Relaxed crystal structures

La3PbO (Pm-3m), relaxed in r2SCAN:
{"group": "Pm-3m", "cell": {"a": 5.081}, "sites": [["La", "3c", 0, 0.5, 0.5], ["Pb", "1a", 0, 0, 0], ["O", "1b", 0.5, 0.5, 0.5]]}

Ca3IrO (Pm-3m), relaxed in r2SCAN:
{"group": "Pm-3m", "cell": {"a": 4.619}, "sites": [["Ca", "3c", 0, 0.5, 0.5], ["Ir", "1a", 0, 0, 0], ["O", "1b", 0.5, 0.5, 0.5]]}

Ca3AsO (Pm-3m), relaxed in r2SCAN:
{"group": "Pm-3m", "cell": {"a": 4.67}, "sites": [["Ca", "3c", 0, 0.5, 0.5], ["As", "1a", 0, 0, 0], ["O", "1b", 0.5, 0.5, 0.5]]}

SrTaO3 (Pm-3m), relaxed in r2SCAN:
{"group": "Pm-3m", "cell": {"a": 4.032}, "sites": [["O", "3c", 0, 0.5, 0.5], ["Sr", "1a", 0, 0, 0], ["Ta", "1b", 0.5, 0.5, 0.5]]}

Y3PbB (Pm-3m), relaxed in r2SCAN:
{"group": "Pm-3m", "cell": {"a": 5.043}, "sites": [["Y", "3c", 0, 0.5, 0.5], ["Pb", "1a", 0, 0, 0], ["B", "1b", 0.5, 0.5, 0.5]]}
